Relaxed structures from a DFT study of the recoil ejection of Al from the surface of bare α-Al2O3(1-102)

They can include metastable forms, forms that only their symmetry keeps from distorting, and reference structures, such as a clean host or a free molecule. Many lattices were held, and may come from another functional. Learned potentials proposed many of the starting structures, and made any amorphous part.

A slab (60 Al and 90 O atoms), relaxed in r2SCAN with the first 50 atoms held:
150
Lattice="10.7983 0 0 0.6738 11.2722 0 0 0 23" pbc="T T F"
O 1.942 0.214 2
O 6.597 0.615 2
O 8.556 2.468 2
O 2.412 2.869 2
O 4.371 4.723 2
O 9.026 5.123 2
O 10.985 6.977 2
O 4.842 7.378 2
O 6.8 9.231 2
O 0.657 9.632 2
Al 8.32 0.701 2.405
Al 1.066 1.7 2.405
Al 4.136 2.955 2.405
Al 7.68 3.955 2.405
Al 10.75 5.21 2.405
Al 3.495 6.209 2.405
Al 6.565 7.464 2.405
Al 10.109 8.464 2.405
Al 2.38 9.719 2.405
Al 5.924 10.718 2.405
O 10.227 0.906 2.92
O 4.373 1.151 2.92
O 6.042 3.16 2.92
O 10.987 3.405 2.92
O 1.858 5.415 2.92
O 6.802 5.66 2.92
O 8.472 7.669 2.92
O 2.618 7.914 2.92
O 4.287 9.924 2.92
O 9.231 10.169 2.92
Al 2.884 0.315 3.686
Al 6.163 1.457 3.686
Al 9.498 2.569 3.686
Al 1.979 3.712 3.686
Al 5.314 4.824 3.686
Al 8.592 5.966 3.686
Al 1.129 7.078 3.686
Al 4.408 8.221 3.686
Al 7.743 9.333 3.686
Al 11.021 10.475 3.686
O 7.975 1.322 4.135
O 1.775 1.754 4.135
O 3.791 3.577 4.135
O 8.389 4.008 4.135
O 10.404 5.831 4.135
O 4.204 6.263 4.135
O 6.22 8.086 4.135
O 10.818 8.517 4.135
O 2.035 10.34 4.135
O 6.633 10.772 4.135
O 5.487 1.725 5.412
O 10.094 2.151 5.412
O 1.302 3.979 5.412
O 5.91 4.406 5.412
O 7.915 6.233 5.412
O 1.725 6.66 5.412
O 3.731 8.488 5.412
O 8.339 8.915 5.412
O 10.344 10.743 5.412
O 4.154 11.169 5.412
Al 8.593 0.928 5.805
Al 1.105 2.053 5.805
Al 4.408 3.182 5.805
Al 7.719 4.307 5.805
Al 11.022 5.437 5.805
Al 3.535 6.562 5.805
Al 6.837 7.691 5.805
Al 10.149 8.816 5.805
Al 2.653 9.945 5.804
Al 5.964 11.071 5.805
O 7.096 0.096 6.498
O 1.234 0.345 6.498
O 2.911 2.35 6.498
O 7.848 2.6 6.498
O 9.525 4.604 6.498
O 3.663 4.854 6.498
O 5.34 6.859 6.498
O 10.277 7.109 6.498
O 1.156 9.113 6.498
O 6.092 9.363 6.498
Al 3.04 0.643 7.191
Al 6.351 1.767 7.191
Al 9.653 2.897 7.191
Al 2.167 4.021 7.191
Al 5.468 5.151 7.191
Al 8.781 6.276 7.191
Al 1.284 7.405 7.191
Al 4.596 8.53 7.191
Al 7.898 9.66 7.191
Al 11.209 10.785 7.191
O 4.85 0.543 7.584
O 9.457 0.97 7.583
O 0.665 2.798 7.584
O 5.273 3.225 7.583
O 7.279 5.052 7.584
O 1.088 5.479 7.583
O 3.094 7.307 7.584
O 7.702 7.734 7.583
O 9.708 9.561 7.584
O 3.517 9.988 7.583
O 2.37 0.941 8.861
O 6.969 1.373 8.861
O 8.984 3.195 8.861
O 2.784 3.627 8.861
O 4.8 5.45 8.861
O 9.398 5.881 8.861
O 0.615 7.704 8.861
O 5.213 8.136 8.861
O 7.229 9.959 8.861
O 1.029 10.39 8.861
Al 5.446 0.126 9.31
Al 8.781 1.238 9.31
Al 1.261 2.38 9.31
Al 4.596 3.492 9.31
Al 7.875 4.635 9.31
Al 0.411 5.747 9.31
Al 3.69 6.889 9.31
Al 7.025 8.001 9.31
Al 10.304 9.144 9.31
Al 2.841 10.256 9.31
O 10.57 1.543 10.076
O 4.717 1.789 10.076
O 6.385 3.798 10.076
O 0.533 4.043 10.076
O 2.201 6.052 10.076
O 7.146 6.298 10.076
O 8.814 8.307 10.076
O 2.962 8.552 10.076
O 4.63 10.562 10.076
O 9.575 10.806 10.076
Al 3.08 0.994 10.589
Al 6.622 1.994 10.59
Al 9.693 3.249 10.59
Al 2.438 4.249 10.589
Al 5.509 5.503 10.59
Al 9.052 6.502 10.59
Al 1.324 7.757 10.59
Al 4.867 8.757 10.59
Al 7.938 10.012 10.59
Al 0.682 11.012 10.59
O 6.389 0.228 10.996
O 8.347 2.081 10.996
O 2.204 2.482 10.996
O 4.162 4.335 10.996
O 8.818 4.736 10.996
O 10.776 6.59 10.996
O 4.633 6.991 10.996
O 6.592 8.845 10.996
O 11.246 9.246 10.996
O 2.407 11.099 10.996
